Relaxed crystal structures

Ca2Si3 (P3m1), relaxed in r2SCAN:
{"group": "P3m1", "cell": {"a": 3.819, "c": 9.402}, "sites": [["Ca", "1a", 0, 0, 0.216], ["Ca", "1a", 0, 0, 0.7611], ["Si", "1b", "1/3", "2/3", -0.0129], ["Si", "1b", "1/3", "2/3", 0.4443], ["Si", "1c", "2/3", "1/3", 0.5354]]}

Ca2ZrSi6 (P-3m1), relaxed in r2SCAN:
{"group": "P-3m1", "cell": {"a": 3.97, "c": 12.825}, "sites": [["Zr", "1a", 0, 0, 0], ["Ca", "2c", 0, 0, 0.3059], ["Si", "2d", "1/3", "2/3", 0.1393], ["Si", "2d", "1/3", "2/3", 0.8525], ["Si", "2d", "1/3", "2/3", 0.4683]]}

Ca2MgSi6 (P-3m1), relaxed in r2SCAN:
{"group": "P-3m1", "cell": {"a": 3.819, "c": 14.826}, "sites": [["Mg", "1a", 0, 0, 0], ["Ca", "2c", 0, 0, 0.3314], ["Si", "2d", "1/3", "2/3", 0.1285], ["Si", "2d", "1/3", "2/3", 0.8094], ["Si", "2d", "1/3", "2/3", 0.471]]}

Ca3Si4 (P-3m1), relaxed in r2SCAN:
{"group": "P-3m1", "cell": {"a": 3.832, "c": 13.913}, "sites": [["Ca", "1a", 0, 0, 0], ["Ca", "2d", "1/3", "2/3", 0.3797], ["Si", "2d", "1/3", "2/3", 0.1553], ["Si", "2c", 0, 0, 0.2248]]}

Ca2PaSi6 (P-3m1), relaxed in r2SCAN:
{"group": "P-3m1", "cell": {"a": 3.79, "c": 15.694}, "sites": [["Pa", "1a", 0, 0, 0], ["Ca", "2d", "1/3", "2/3", 0.3314], ["Si", "2d", "1/3", "2/3", 0.1304], ["Si", "2c", 0, 0, 0.1926], ["Si", "2d", "1/3", "2/3", 0.5309]]}

Ca2PaSi6 (P-3m1), relaxed in PBEsol:
{"group": "P-3m1", "cell": {"a": 3.75, "c": 15.608}, "sites": [["Pa", "1a", 0, 0, 0], ["Ca", "2d", "1/3", "2/3", 0.332], ["Si", "2d", "1/3", "2/3", 0.1291], ["Si", "2c", 0, 0, 0.1938], ["Si", "2d", "1/3", "2/3", 0.5318]]}

Ca3Pa2Si10 (R-3m), relaxed in r2SCAN:
{"group": "R-3m", "cell": {"a": 3.877, "c": 74.539}, "sites": [["Ca", "3b", 0, 0, 0.5], ["Ca", "6c", 0, 0, 0.2371], ["Pa", "6c", 0, 0, 0.0265], ["Si", "6c", 0, 0, 0.3336], ["Si", "6c", 0, 0, 0.279], ["Si", "6c", 0, 0, 0.067], ["Si", "6c", 0, 0, 0.4583], ["Si", "6c", 0, 0, 0.1955]]}

Ca3Pa2Si10 (R-3m), relaxed in r2SCAN:
{"group": "R-3m", "cell": {"a": 3.782, "c": 78.599}, "sites": [["Ca", "3a", 0, 0, 0], ["Ca", "6c", 0, 0, 0.4007], ["Pa", "6c", 0, 0, 0.1994], ["Si", "6c", 0, 0, 0.3609], ["Si", "6c", 0, 0, 0.0399], ["Si", "6c", 0, 0, 0.2382], ["Si", "6c", 0, 0, 0.441], ["Si", "6c", 0, 0, 0.1605]]}

Ca2ThSi6 (P-3m1), relaxed in r2SCAN:
{"group": "P-3m1", "cell": {"a": 3.816, "c": 15.943}, "sites": [["Th", "1a", 0, 0, 0], ["Ca", "2d", "1/3", "2/3", 0.3345], ["Si", "2d", "1/3", "2/3", 0.1382], ["Si", "2c", 0, 0, 0.199], ["Si", "2d", "1/3", "2/3", 0.5302]]}

Ca3La2Si10 (R-3m), relaxed in r2SCAN:
{"group": "R-3m", "cell": {"a": 3.853, "c": 80.317}, "sites": [["Ca", "3a", 0, 0, 0], ["Ca", "6c", 0, 0, 0.3989], ["La", "6c", 0, 0, 0.2009], ["Si", "6c", 0, 0, 0.3601], ["Si", "6c", 0, 0, 0.0387], ["Si", "6c", 0, 0, 0.2408], ["Si", "6c", 0, 0, 0.4376], ["Si", "6c", 0, 0, 0.1608]]}

Ca2PaSi6 (R3m), relaxed in r2SCAN:
{"group": "R3m", "cell": {"a": 3.881, "c": 44.266}, "sites": [["Pa", "3a", 0, 0, 0], ["Ca", "3a", 0, 0, 0.4508], ["Ca", "3a", 0, 0, 0.9029], ["Si", "3a", 0, 0, 0.3798], ["Si", "3a", 0, 0, 0.0678], ["Si", "3a", 0, 0, 0.8321], ["Si", "3a", 0, 0, 0.5203], ["Si", "3a", 0, 0, 0.2807], ["Si", "3a", 0, 0, 0.624]]}
